Relaxed crystal structures

CoNbTe2 (P21/c), relaxed in r2SCAN+rVV10:
{"group": "P2_1/c", "cell": {"a": 8.267, "b": 6.293, "c": 7.873, "beta": 117.23}, "sites": [["Co", "4e", 0.1122, 0.1487, 0.0575], ["Nb", "4e", 0.0139, 0.5166, 0.8051], ["Te", "4e", 0.2239, 0.7438, 0.634], ["Te", "4e", 0.3167, 0.249, 0.9085]]}

Co2TiSi (Fm-3m), relaxed in r2SCAN+rVV10:
{"group": "Fm-3m", "cell": {"a": 5.701}, "sites": [["Co", "8c", 0.25, 0.25, 0.25], ["Ti", "4a", 0, 0, 0], ["Si", "4b", 0.5, 0.5, 0.5]]}

LiMnCo2 (Fm-3m), relaxed in r2SCAN+rVV10:
{"group": "Fm-3m", "cell": {"a": 5.606}, "sites": [["Co", "8c", 0.25, 0.25, 0.25], ["Mn", "4a", 0, 0, 0], ["Li", "4b", 0.5, 0.5, 0.5]]}

TiCoRhSi (F-43m), relaxed in r2SCAN+rVV10:
{"group": "F-43m", "cell": {"a": 5.891}, "sites": [["Co", "4c", 0.25, 0.25, 0.25], ["Rh", "4d", 0.75, 0.75, 0.75], ["Ti", "4a", 0, 0, 0], ["Si", "4b", 0.5, 0.5, 0.5]]}

TiCoPdAl (F-43m), relaxed in r2SCAN+rVV10:
{"group": "F-43m", "cell": {"a": 6.039}, "sites": [["Co", "4c", 0.25, 0.25, 0.25], ["Pd", "4d", 0.75, 0.75, 0.75], ["Ti", "4a", 0, 0, 0], ["Al", "4b", 0.5, 0.5, 0.5]]}

Co3NiH2 (P-3m1), relaxed in r2SCAN+rVV10:
{"group": "P-3m1", "cell": {"a": 5.088, "c": 4.135}, "sites": [["Co", "6i", 0.1667, 0.8333, 0.266], ["Ni", "2d", "1/3", "2/3", 0.7473], ["H", "1a", 0, 0, 0], ["H", "3e", 0.5, 0, 0]]}

Co3NiH2 (P4/mmm), relaxed in r2SCAN+rVV10:
{"group": "P4/mmm", "cell": {"a": 3.546, "c": 3.702}, "sites": [["Ni", "1a", 0, 0, 0], ["Co", "1c", 0.5, 0.5, 0], ["Co", "2e", 0, 0.5, 0.5], ["H", "2f", 0, 0.5, 0]]}

MnCo4Al3 (Im-3m), relaxed in r2SCAN+rVV10:
{"group": "Im-3m", "cell": {"a": 5.643}, "sites": [["Mn", "2a", 0, 0, 0], ["Al", "6b", 0, 0.5, 0.5], ["Co", "8c", 0.25, 0.25, 0.25]]}

Co2VAl (Fm-3m), relaxed in r2SCAN+rVV10:
{"group": "Fm-3m", "cell": {"a": 5.706}, "sites": [["Co", "8c", 0.25, 0.25, 0.25], ["V", "4a", 0, 0, 0], ["Al", "4b", 0.5, 0.5, 0.5]]}

ScCo2P (Fm-3m), relaxed in r2SCAN+rVV10:
{"group": "Fm-3m", "cell": {"a": 5.777}, "sites": [["Co", "8c", 0.25, 0.25, 0.25], ["Sc", "4a", 0, 0, 0], ["P", "4b", 0.5, 0.5, 0.5]]}

Co2HfSi (Fm-3m), relaxed in r2SCAN+rVV10:
{"group": "Fm-3m", "cell": {"a": 5.903}, "sites": [["Co", "8c", 0.25, 0.25, 0.25], ["Hf", "4a", 0, 0, 0], ["Si", "4b", 0.5, 0.5, 0.5]]}

Co2HfSi (Pnma), relaxed in r2SCAN+rVV10:
{"group": "Pnma", "cell": {"a": 6.615, "b": 6.328, "c": 5.014}, "sites": [["Hf", "4c", 0.0291, 0.25, 0.139], ["Co", "8d", 0.1844, 0.0539, 0.5929], ["Si", "4c", 0.3878, 0.25, 0.8628]]}

Co2HfSi (P63/mmc), relaxed in r2SCAN+rVV10:
{"group": "P6_3/mmc", "cell": {"a": 3.914, "c": 8.024}, "sites": [["Hf", "2c", "1/3", "2/3", 0.25], ["Si", "2a", 0, 0, 0], ["Co", "4f", "1/3", "2/3", 0.5884]]}
